Relaxed crystal structures

Lu2(CN2)3 (C2/m), relaxed in r2SCAN:
{"group": "C2/m", "cell": {"a": 6.192, "b": 10.946, "c": 5.352, "beta": 111.92}, "sites": [["Lu", "4g", 0, 0.3366, 0], ["C", "2d", 0.5, 0, 0.5], ["C", "4h", 0, 0.2021, 0.5], ["N", "4i", 0.4921, 0, 0.2682], ["N", "8j", 0.8802, 0.2044, 0.2598]]}

LuHf2(CN2)N3 (C2/m), relaxed in r2SCAN:
{"group": "C2/m", "cell": {"a": 6.571, "b": 10.243, "c": 8.208, "beta": 90.7}, "sites": [["Lu", "4i", 0.3577, 0, 0.1907], ["Hf", "8j", 0.8421, 0.1727, 0.1484], ["N", "4i", 0.687, 0, 0.1495], ["N", "8j", 0.1563, 0.1659, 0.1081], ["N", "8j", -0.0733, 0.3132, 0.3623], ["C", "4h", 0, 0.3114, 0.5]]}

Lu2(CN2)3 (P6/mmm), relaxed in r2SCAN:
{"group": "P6/mmm", "cell": {"a": 6.401, "c": 5.19}, "sites": [["Lu", "2c", "1/3", "2/3", 0], ["C", "3g", 0.5, 0, 0.5], ["N", "6i", 0.5, 0, 0.2647]]}

SrHf2(CN2)5 (Pmmm), relaxed in r2SCAN:
{"group": "Pmmm", "cell": {"a": 6.286, "b": 8.554, "c": 5.12}, "sites": [["Sr", "1f", 0.5, 0.5, 0], ["Hf", "2m", 0, 0.2155, 0], ["C", "1c", 0, 0, 0.5], ["C", "4z", 0.2308, 0.3074, 0.5], ["N", "2q", 0, 0, 0.2609], ["N", "8A", 0.2327, 0.3077, 0.2619]]}

Lu2Th(CN2)5 (Pmmm), relaxed in r2SCAN:
{"group": "Pmmm", "cell": {"a": 6.189, "b": 8.606, "c": 5.191}, "sites": [["Th", "1f", 0.5, 0.5, 0], ["Lu", "2m", 0, 0.2141, 0], ["C", "1c", 0, 0, 0.5], ["C", "4z", 0.2533, 0.3245, 0.5], ["N", "2q", 0, 0, 0.2649], ["N", "8A", 0.255, 0.3256, 0.2646]]}

Lu2(CN2)3 (P6322), relaxed in r2SCAN:
{"group": "P6_322", "cell": {"a": 6.254, "c": 9.817}, "sites": [["Lu", "2b", 0, 0, 0.25], ["Lu", "2d", "1/3", "2/3", 0.75], ["C", "6g", 0.3023, 0, 0], ["N", "12i", 0.3342, 0.0719, 0.1179]]}

Lu2(CN2)3 (C2/m), relaxed in r2SCAN:
{"group": "C2/m", "cell": {"a": 14.043, "b": 3.672, "c": 5.161, "beta": 95.81}, "sites": [["Lu", "4i", 0.1337, 0, 0.569], ["C", "2a", 0, 0, 0], ["C", "4i", 0.3285, 0, 0.906], ["N", "4i", 0.0122, 0, 0.2379], ["N", "4i", 0.3097, 0, 0.666], ["N", "4i", 0.3437, 0, 0.1401]]}
